Relaxed surfaces of Ra2CeOsO6 (P63/mmc)

Miller indices refer to the conventional cell with roughly a = 6.0 Å, c = 20.4 Å. A slab's termination, or an adsorbate's site, needn't be the most stable one. Unless it was free, the lattice is the bulk crystal's, which may come from another functional.

A (11-20) slab (16 Ce, 96 O, 16 Os and 32 Ra atoms), relaxed in r2SCAN with the first 48 atoms held:
160
Lattice="10.6275 0 0 0 19.9424 0 0 0 28.2792" pbc="T T F"
O 4.404 5.031 7.132
O 6.219 15.002 7.131
O 0.53 2.674 7.226
O 7.83 9.635 7.161
O 10.093 12.645 7.227
O 2.794 19.606 7.161
O 0.671 7.105 7.294
O 9.953 17.076 7.293
Ce 1.729 1.175 8.035
O 3.956 7.623 8
Ce 8.895 11.147 8.035
O 6.667 17.594 8
O 3.825 2.542 8.136
O 6.798 12.513 8.134
Ra 8.731 7.342 8.209
Ra 1.893 17.313 8.208
Ra 5.171 0.017 8.342
Ra 1.755 4.843 8.266
O 6.72 5.014 8.298
Ce 1.674 8.537 8.277
Ra 5.453 9.988 8.342
Ra 8.868 14.815 8.266
O 3.903 14.985 8.298
Ce 8.95 18.508 8.277
Ra 8.846 2.849 8.459
Os 5.099 3.821 8.53
Os 5.141 6.272 8.472
O 10.519 9.697 8.518
Ra 1.777 12.82 8.459
Os 5.525 13.792 8.528
Os 5.483 16.243 8.471
O 0.105 19.668 8.518
O 7.934 0.267 9.342
O 2.69 10.237 9.343
O 6.087 7.559 9.679
O 4.536 17.53 9.678
O 5.947 2.528 9.801
O 4.676 12.499 9.799
O 9.917 4.994 9.899
O 0.706 14.966 9.899
O 2.767 0.202 10.023
O 7.857 10.173 10.023
O 0.887 2.51 10.059
O 5.134 5.08 10.059
O 1.132 7.428 10.139
O 9.736 12.482 10.059
O 5.491 15.051 10.058
O 9.49 17.399 10.139
Ra 0.056 0.029 11.33
Ce 7.098 1.272 11.275
O 8.998 2.595 11.295
Os 0.105 3.705 11.329
O 1.78 4.927 11.348
Os 0.141 6.225 11.334
O 9.09 7.412 11.288
Ra 10.567 10.001 11.33
Ce 3.525 11.244 11.274
O 1.626 12.566 11.293
Os 10.52 13.676 11.329
O 8.844 14.898 11.347
Os 10.483 16.197 11.333
O 1.534 17.384 11.289
Ce 7.117 8.683 11.367
O 5.191 9.845 11.4
Ce 3.506 18.654 11.367
O 5.432 19.816 11.399
Ra 3.54 2.622 11.47
Ra 7.303 4.967 11.524
Ra 3.664 7.203 11.544
Ra 7.084 12.595 11.467
Ra 3.321 14.94 11.523
Ra 6.96 17.18 11.544
O 9.889 4.985 12.667
O 2.53 9.917 12.705
O 0.737 14.957 12.666
O 8.09 19.884 12.703
O 0.893 2.574 12.829
O 9.733 12.543 12.828
O 0.943 7.27 12.856
O 6.257 7.267 12.924
O 4.368 17.242 12.925
O 9.682 17.241 12.856
O 6.206 2.573 12.954
O 4.418 12.545 12.953
O 4.574 4.984 13.116
O 7.844 9.912 13.081
O 6.05 14.956 13.113
O 2.781 19.888 13.079
Ra 8.978 7.203 14.238
Ra 1.647 17.175 14.239
Ra 8.855 2.623 14.314
Ra 1.991 4.969 14.26
Ra 1.771 12.595 14.315
Ra 8.634 14.94 14.254
O 7.095 4.925 14.435
Os 5.455 6.224 14.447
Ce 1.803 8.682 14.414
O 10.5 9.84 14.386
O 3.531 14.899 14.432
Os 5.17 16.196 14.447
Ce 8.822 18.654 14.416
O 0.12 19.815 14.377
Ra 5.371 0.028 14.453
Ce 1.785 1.271 14.507
O 3.684 2.595 14.488
Os 5.419 3.704 14.453
O 3.778 7.412 14.491
Ra 5.252 10 14.45
Ce 8.837 11.243 14.507
O 6.94 12.566 14.485
Os 5.206 13.675 14.451
O 6.849 17.383 14.493
O 6.448 7.428 15.639
O 4.18 17.397 15.642
O 6.201 2.507 15.722
O 10.447 5.068 15.722
O 4.424 12.478 15.719
O 0.173 15.05 15.722
O 8.088 0.203 15.761
O 2.534 10.176 15.759
O 4.606 4.993 15.884
O 6.02 14.964 15.881
O 0.633 2.518 15.992
O 9.988 12.497 15.983
O 0.776 7.55 16.1
O 9.854 17.529 16.104
O 2.625 0.262 16.436
O 7.995 10.245 16.445
Ra 3.535 2.848 17.323
Os 10.415 3.814 17.258
Os 10.456 6.264 17.306
O 5.193 9.685 17.258
Ra 7.092 12.826 17.325
Os 0.208 13.79 17.253
Os 0.17 16.24 17.311
O 5.425 19.664 17.262
Ra 10.488 0.014 17.444
Ra 0.134 9.987 17.437
Ra 7.069 4.845 17.517
O 1.411 5.008 17.479
Ce 6.983 8.538 17.502
Ra 3.554 14.813 17.514
O 9.215 14.985 17.484
Ce 3.64 18.507 17.504
Ra 3.414 7.341 17.575
O 1.484 12.511 17.645
Ra 7.21 17.311 17.575
Ce 7.045 1.174 17.749
O 9.142 2.536 17.66
Ce 3.578 11.144 17.745
O 9.26 7.613 17.758
O 1.361 17.587 17.777
O 5.985 7.105 18.488
O 4.641 17.072 18.487
O 5.845 2.672 18.557
O 2.511 9.635 18.621
O 4.782 12.642 18.553
O 8.108 19.603 18.623
O 9.723 5.029 18.652
O 0.901 14.998 18.653
